Relaxed structures: Pm-3m VRh3(100) on Fm-3m TiC(100)

5 cells of VRh3(100) on 8 of TiC(100), with [02-1] along [001]; the film is strained by +2.6% and +2.6% in the plane and −2.3% along its normal. The learned potential PET-MAD placed the film on the substrate, for up to three pairs of terminations. DFT then relaxed up to 6 Å on each side of the interface, with the rest of the substrate held and the rest of the film rigid, and the same atoms of each slab alone.

The interface (48 C, 60 Rh, 48 Ti and 20 V atoms), relaxed in r2SCAN+rVV10:
176
Lattice="6.1178 6.1178 0 -6.1178 6.1178 0 0 0 40.32" pbc="T T F"
C -0.001 0 7.409
C -3.06 3.059 7.409
C -0.001 3.059 7.409
C 3.058 3.059 7.409
C -3.06 6.118 7.409
C -0.001 6.118 7.409
C 3.058 6.118 7.409
C -0.001 9.177 7.409
Ti -1.531 1.53 7.51
Ti 1.528 1.53 7.51
Ti -4.59 4.589 7.51
Ti -1.531 4.589 7.51
Ti 1.528 4.589 7.51
Ti 4.587 4.589 7.51
Ti -1.531 7.648 7.51
Ti 1.528 7.648 7.51
Ti -0.001 0.002 9.599
C 1.528 1.529 9.582
Ti -3.06 3.061 9.599
Ti -0.001 3.061 9.599
Ti 3.058 3.061 9.599
C -1.531 4.588 9.582
C 1.528 4.588 9.582
C 4.587 4.588 9.582
Ti -3.06 6.12 9.599
Ti -0.001 6.12 9.599
Ti 3.058 6.12 9.599
C -1.531 7.647 9.582
C 1.528 7.647 9.582
C 4.587 7.647 9.582
Ti -0.001 9.178 9.599
C 1.528 10.706 9.582
C 0 -0.001 11.736
Ti -1.53 1.532 11.743
Ti 1.528 1.532 11.743
C -3.059 3.058 11.736
C 0 3.058 11.736
C 3.059 3.058 11.736
Ti -4.589 4.591 11.743
Ti -1.53 4.591 11.743
Ti 1.528 4.591 11.743
Ti 4.587 4.591 11.743
C -3.059 6.117 11.736
C 0 6.117 11.736
C 3.058 6.117 11.736
Ti -1.53 7.65 11.743
Ti 1.528 7.649 11.743
C 0 9.176 11.736
C -1.53 1.531 13.915
C 1.529 1.531 13.917
Ti -3.054 3.067 13.882
Ti -0.008 3.065 13.882
Ti 3.062 3.065 13.879
C -4.588 4.589 13.915
C -1.53 4.589 13.905
C 1.528 4.59 13.915
C 4.588 4.589 13.907
Ti -3.052 6.113 13.882
Ti -0.006 6.111 13.882
Ti 3.064 6.115 13.879
Ti 6.113 6.113 13.879
C -1.53 7.648 13.915
C 1.529 7.648 13.917
Ti -0.006 9.182 13.879
Ti -1.53 1.533 16.017
Ti 1.529 1.53 15.95
Ti -4.586 4.589 16.017
Ti -1.53 4.589 16.029
Ti 1.526 4.589 16.017
Ti 4.588 4.589 16.012
Ti -1.53 7.645 16.017
Ti 1.529 7.648 15.95
C 0.002 0.015 16.07
C 0.019 3.058 16.077
C -3.079 6.12 16.077
C 0.001 6.138 16.077
C 3.044 6.121 16.07
C -3.062 9.163 16.07
C 0.014 9.175 16.069
C 3.057 9.158 16.077
Ti -2.97 3.044 18.138
Ti 0.015 3.148 18.138
Ti -3.075 6.03 18.138
Ti 3.049 6.037 18.123
Ti -0.089 6.134 18.138
Ti 6.037 6.128 18.123
Ti -2.978 9.167 18.123
Ti 0.01 9.258 18.123
C -1.53 4.589 18.176
C 4.588 4.589 18.269
C -1.499 1.543 18.467
C 1.516 4.62 18.467
C -1.56 7.635 18.467
C 1.542 10.676 18.467
C 1.529 1.53 18.994
C 1.529 7.648 18.994
Rh 1.957 3.302 20.239
Rh -1.53 4.589 20.194
Rh -5.016 5.876 20.239
Rh 3.301 7.22 20.239
Rh -0.243 8.076 20.239
V -0.374 1.961 20.356
V 4.588 4.589 20.355
V 1.097 5.744 20.357
V -2.685 7.215 20.357
V 1.961 9.551 20.357
Rh 2.775 5.177 22.049
Rh 5.176 6.402 22.049
Rh -2.118 8.893 22.049
Rh 0.284 10.119 22.049
Rh 1.529 1.53 22.126
Rh -2.17 2.81 22.128
Rh 0.249 3.949 22.128
Rh -3.309 5.229 22.128
Rh -0.89 6.368 22.128
Rh 1.529 7.648 22.126
Rh 2.156 3.381 23.931
Rh -5.216 5.797 23.931
Rh 3.38 7.021 23.931
Rh -0.322 8.275 23.931
V -0.314 2.16 23.972
Rh -1.53 4.589 23.974
V 4.589 4.588 24.006
V 0.899 5.803 23.972
V -2.744 7.016 23.972
V 2.161 9.491 23.972
Rh 1.529 1.53 25.769
Rh -2.141 2.754 25.769
Rh 0.306 3.977 25.769
Rh -3.365 5.201 25.769
Rh 2.753 5.201 25.769
Rh -0.918 6.424 25.769
Rh 5.2 6.424 25.769
Rh 1.529 7.648 25.769
Rh -2.141 8.871 25.769
Rh 0.306 10.095 25.769
V -0.306 2.142 27.61
Rh 2.141 3.365 27.61
Rh -1.529 4.589 27.61
V 4.588 4.589 27.61
Rh -5.2 5.812 27.61
V 0.918 5.812 27.61
V -2.753 7.036 27.61
Rh 3.365 7.036 27.61
Rh -0.306 8.259 27.61
V 2.141 9.483 27.61
Rh 1.527 1.53 29.397
Rh -2.144 2.753 29.397
Rh 0.304 3.976 29.397
Rh -3.367 5.2 29.397
Rh 2.75 5.2 29.397
Rh -0.92 6.424 29.397
Rh 5.198 6.423 29.397
Rh 1.528 7.647 29.397
Rh -2.143 8.87 29.397
Rh 0.303 10.095 29.397
Rh 2.138 3.364 31.239
Rh -1.533 4.588 31.239
Rh -5.204 5.811 31.239
Rh 3.361 7.035 31.239
Rh -0.309 8.258 31.239
V -0.296 2.143 31.35
V 0.927 5.814 31.35
V -2.743 7.038 31.35
V 2.151 9.485 31.35
V -1.52 10.708 31.35
Rh -2.137 2.751 32.961
Rh 0.308 3.979 32.96
Rh -3.362 5.203 32.96
Rh 2.757 5.198 32.961
Rh -0.914 6.422 32.961
Rh 5.202 6.426 32.96
Rh -4.584 7.645 32.961
Rh 1.532 7.65 32.96
Rh -2.139 8.874 32.96
Rh 0.31 10.092 32.961

The strained slab of Pm-3m VRh3(100) alone (60 Rh and 20 V atoms), relaxed in r2SCAN+rVV10:
80
Lattice="6.1178 6.1178 0 -6.1178 6.1178 0 0 0 25.92" pbc="T T F"
Rh 2.131 3.432 6.636
Rh -1.419 4.74 6.594
Rh -5.384 5.905 6.592
Rh 3.529 6.919 6.6
Rh -0.445 8.189 6.603
V -0.274 2.066 6.871
V 4.569 4.621 6.872
V 0.884 5.729 6.868
V -2.663 7.051 6.871
V 2.145 9.474 6.928
Rh -3.378 5.209 8.345
Rh 1.542 7.629 8.332
Rh -2.125 2.764 8.354
Rh -4.57 7.648 8.43
Rh 0.304 10.081 8.379
Rh 0.302 3.963 8.465
Rh 2.748 5.207 8.477
Rh -0.908 6.43 8.507
Rh 5.201 6.42 8.537
Rh -2.152 8.883 8.464
Rh 2.139 3.359 10.333
Rh -1.55 4.573 10.314
Rh -5.173 5.798 10.316
Rh 3.344 7.061 10.319
Rh -0.283 8.272 10.317
V -0.301 2.143 10.392
V 0.932 5.814 10.391
V -2.758 7.032 10.389
V 2.147 9.479 10.372
V -1.527 10.694 10.394
Rh -2.139 2.753 12.143
Rh 0.308 3.977 12.143
Rh -3.363 5.201 12.143
Rh 2.755 5.2 12.143
Rh -0.916 6.424 12.143
Rh 5.202 6.424 12.143
Rh -4.586 7.648 12.143
Rh 1.532 7.648 12.143
Rh -2.139 8.871 12.143
Rh 0.308 10.095 12.143
V -0.304 2.142 13.984
Rh 2.143 3.365 13.984
Rh -1.527 4.589 13.984
Rh -5.198 5.812 13.984
V 0.92 5.812 13.984
V -2.751 7.036 13.984
Rh 3.367 7.036 13.984
Rh -0.304 8.259 13.984
V 2.143 9.483 13.984
V -1.527 10.707 13.984
Rh 1.529 1.53 15.771
Rh -2.142 2.753 15.771
Rh 0.306 3.976 15.771
Rh -3.365 5.2 15.771
Rh 2.753 5.2 15.771
Rh -0.918 6.424 15.771
Rh 5.2 6.423 15.771
Rh 1.53 7.647 15.771
Rh -2.141 8.87 15.771
Rh 0.305 10.095 15.771
Rh 2.14 3.364 17.612
Rh -1.531 4.588 17.612
Rh -5.201 5.811 17.612
Rh 3.364 7.035 17.612
Rh -0.307 8.258 17.612
V -0.294 2.143 17.724
V 0.93 5.814 17.724
V -2.741 7.038 17.724
V 2.153 9.485 17.724
V -1.517 10.708 17.724
Rh -2.135 2.751 19.334
Rh 0.31 3.979 19.334
Rh -3.36 5.203 19.334
Rh 2.759 5.198 19.334
Rh -0.911 6.421 19.334
Rh 5.205 6.426 19.334
Rh -4.582 7.645 19.334
Rh 1.534 7.65 19.334
Rh -2.137 8.874 19.334
Rh 0.312 10.092 19.334

The interface (48 C, 60 Rh, 48 Ti and 20 V atoms), relaxed in r2SCAN+rVV10:
176
Lattice="6.1178 6.1178 0 -6.1178 6.1178 0 0 0 40.32" pbc="T T F"
C -0.001 0 7.302
C -3.06 3.059 7.302
C -0.001 3.059 7.302
C 3.058 3.059 7.302
C -3.06 6.118 7.302
C -0.001 6.118 7.302
C 3.058 6.118 7.302
C -0.001 9.177 7.302
Ti -1.531 1.53 7.402
Ti 1.528 1.53 7.402
Ti -4.59 4.589 7.402
Ti -1.531 4.589 7.402
Ti 1.528 4.589 7.402
Ti 4.587 4.589 7.402
Ti -1.531 7.648 7.402
Ti 1.528 7.648 7.402
Ti -0.001 0.002 9.492
C 1.528 1.529 9.475
Ti -3.06 3.061 9.492
Ti -0.001 3.061 9.492
Ti 3.058 3.061 9.492
C -1.531 4.588 9.475
C 1.528 4.588 9.475
C 4.587 4.588 9.475
Ti -3.06 6.12 9.492
Ti -0.001 6.12 9.492
Ti 3.058 6.12 9.492
C -1.531 7.647 9.475
C 1.528 7.647 9.475
C 4.587 7.647 9.475
Ti -0.001 9.178 9.492
C 1.528 10.706 9.475
C 0 -0.001 11.628
Ti -1.53 1.532 11.636
Ti 1.528 1.532 11.636
C -3.059 3.058 11.628
C 0 3.058 11.628
C 3.059 3.058 11.628
Ti -4.589 4.591 11.636
Ti -1.53 4.591 11.636
Ti 1.528 4.591 11.636
Ti 4.587 4.591 11.636
C -3.059 6.117 11.628
C 0 6.117 11.628
C 3.058 6.117 11.628
Ti -1.53 7.65 11.636
Ti 1.528 7.649 11.636
C 0 9.176 11.628
Ti -0.001 0 13.787
C -1.529 1.529 13.798
C 1.53 1.531 13.798
Ti -3.06 3.06 13.787
Ti -0.001 3.06 13.793
Ti 3.059 3.06 13.787
C -4.59 4.591 13.796
C -1.531 4.588 13.799
C 1.528 4.59 13.799
C 4.586 4.588 13.797
Ti -3.059 6.119 13.79
Ti -0.001 6.12 13.787
Ti 3.058 6.119 13.79
C -1.529 7.647 13.796
C 1.53 7.649 13.796
Ti -0.001 9.178 13.793
C -0.003 0.002 15.939
Ti -1.523 1.525 15.935
Ti 1.534 1.538 15.935
C -3.059 3.063 15.94
C 3.056 3.058 15.939
Ti -4.595 4.597 15.937
Ti -1.535 4.582 15.935
Ti 1.521 4.594 15.935
Ti 4.58 4.583 15.937
C 0.002 6.117 15.94
Ti -1.524 7.64 15.938
Ti 1.536 7.654 15.938
C -0.001 3.06 15.953
C -3.059 6.118 15.958
C 3.059 6.118 15.959
C -0.002 9.177 15.951
Ti -3.067 3.07 17.995
Ti 0.012 6.124 17.996
Ti 6.114 6.115 17.994
Ti -3.058 9.172 17.995
Ti -0.003 9.176 18.035
Ti -0.004 3.058 18.05
Ti -3.056 6.12 18.067
Ti 3.063 6.119 18.067
C -1.494 7.624 18.145
C 1.554 7.683 18.14
C 1.492 10.731 18.146
C -1.495 1.504 18.162
C 1.554 1.565 18.16
C -1.555 4.553 18.169
C 1.492 4.614 18.168
C -1.552 10.669 18.152
Rh -0.796 1.271 20.194
Rh 1.743 2.263 20.191
Rh -1.785 3.803 20.202
Rh 0.743 4.799 20.199
Rh -0.764 7.35 20.174
Rh 1.771 8.412 20.166
Rh -1.828 9.877 20.18
Rh 0.701 10.949 20.171
Rh -3.089 6.086 20.597
Rh 3.031 6.089 20.597
V -0.026 9.145 21.893
Rh -0.022 3.026 22.019
Rh -3.734 4.083 22.019
V 2.391 4.151 21.985
V -1.147 5.452 21.988
Rh 5.035 5.451 22.02
V -5.024 6.734 21.985
Rh 1.03 6.738 22.024
V 3.673 8.029 21.987
Rh -2.447 8.088 22.025
Rh -3.087 6.089 23.826
Rh 3.031 6.09 23.825
Rh -0.645 1.196 23.888
Rh 1.807 2.413 23.889
Rh -1.863 3.648 23.885
Rh 0.59 4.866 23.886
Rh -0.659 7.32 23.913
Rh 1.802 8.518 23.913
Rh -1.857 9.78 23.911
Rh 0.603 10.979 23.912
Rh -0.028 3.031 25.683
Rh -3.699 4.255 25.683
V 2.419 4.255 25.683
V -1.251 5.478 25.683
Rh 4.866 5.478 25.683
V -4.922 6.702 25.683
Rh 1.196 6.702 25.683
Rh -2.475 7.925 25.683
V 3.643 7.925 25.683
V -0.028 9.149 25.683
Rh -0.64 1.196 27.524
Rh 1.808 2.419 27.524
Rh -1.863 3.643 27.524
Rh 0.584 4.866 27.524
Rh -3.087 6.09 27.524
Rh 3.031 6.09 27.524
Rh -0.64 7.314 27.524
Rh 1.808 8.537 27.524
Rh -1.863 9.761 27.524
Rh 0.584 10.984 27.524
V 2.416 4.256 29.277
V -1.255 5.48 29.277
V -4.926 6.703 29.277
V 3.639 7.927 29.277
V -0.031 9.15 29.277
Rh -0.026 3.03 29.356
Rh -3.696 4.254 29.356
Rh 4.869 5.478 29.356
Rh 1.198 6.701 29.356
Rh -2.473 7.925 29.356
Rh -0.642 1.194 31.221
Rh 1.806 2.416 31.222
Rh -1.864 3.639 31.222
Rh 0.581 4.865 31.221
Rh -3.089 6.089 31.221
Rh 3.03 6.087 31.222
Rh -0.641 7.31 31.222
Rh 1.805 8.536 31.221
Rh -1.866 9.759 31.221
Rh 0.583 10.981 31.222
V 2.419 4.257 32.821
V -1.252 5.481 32.821
V -4.922 6.704 32.821
V 3.642 7.928 32.821
V -0.028 9.152 32.821
Rh -0.027 3.025 33.059
Rh -3.698 4.249 33.059
Rh 4.867 5.472 33.059
Rh 1.196 6.696 33.059
Rh -2.474 7.919 33.059

The strained slab of Pm-3m VRh3(100) alone (60 Rh and 20 V atoms), relaxed in r2SCAN+rVV10:
80
Lattice="6.1178 6.1178 0 -6.1178 6.1178 0 0 0 25.92" pbc="T T F"
Rh -0.639 1.192 6.564
Rh 1.808 2.416 6.564
Rh -1.862 3.64 6.564
Rh 0.585 4.863 6.564
Rh -3.086 6.087 6.564
Rh 3.032 6.087 6.564
Rh -0.639 7.31 6.564
Rh 1.808 8.534 6.564
Rh -1.862 9.757 6.564
Rh 0.585 10.981 6.564
V 2.421 4.251 8.158
V -1.25 5.474 8.158
V -4.92 6.698 8.158
V 3.644 7.922 8.158
V -0.026 9.145 8.158
Rh -0.028 3.028 8.314
Rh -3.698 4.252 8.314
Rh 4.867 5.475 8.314
Rh 1.196 6.699 8.314
Rh -2.475 7.922 8.314
Rh -0.639 1.193 10.152
Rh 1.808 2.417 10.152
Rh -1.863 3.64 10.152
Rh 0.584 4.864 10.152
Rh -3.087 6.087 10.152
Rh 3.031 6.087 10.152
Rh -0.639 7.311 10.152
Rh 1.808 8.534 10.152
Rh -1.863 9.758 10.152
Rh 0.584 10.981 10.152
Rh -0.027 3.028 11.945
Rh -3.698 4.252 11.945
V 2.42 4.252 11.945
V -1.251 5.475 11.945
Rh 4.867 5.475 11.945
V -4.922 6.699 11.945
Rh 1.196 6.699 11.945
Rh -2.475 7.922 11.945
V 3.643 7.922 11.945
V -0.028 9.146 11.945
Rh -0.639 1.193 13.786
Rh 1.808 2.416 13.786
Rh -1.863 3.64 13.786
Rh 0.584 4.863 13.786
Rh -3.086 6.087 13.786
Rh 3.031 6.087 13.786
Rh -0.639 7.311 13.786
Rh 1.808 8.534 13.786
Rh -1.863 9.758 13.786
Rh 0.584 10.981 13.786
V 2.416 4.253 15.539
V -1.255 5.477 15.539
V -4.925 6.7 15.539
V 3.64 7.924 15.539
V -0.031 9.147 15.539
Rh -0.026 3.027 15.618
Rh -3.696 4.251 15.618
Rh 4.869 5.475 15.618
Rh 1.198 6.698 15.618
Rh -2.473 7.922 15.618
Rh -0.642 1.191 17.483
Rh 1.807 2.413 17.484
Rh -1.864 3.637 17.484
Rh 0.582 4.862 17.483
Rh -3.089 6.086 17.483
Rh 3.03 6.084 17.484
Rh -0.64 7.307 17.484
Rh 1.805 8.533 17.483
Rh -1.865 9.756 17.483
Rh 0.583 10.978 17.484
V 2.419 4.254 19.084
V -1.251 5.478 19.084
V -4.922 6.701 19.084
V 3.643 7.925 19.084
V -0.028 9.149 19.084
Rh -0.027 3.022 19.321
Rh -3.698 4.246 19.321
Rh 4.867 5.469 19.321
Rh 1.197 6.693 19.321
Rh -2.474 7.916 19.321
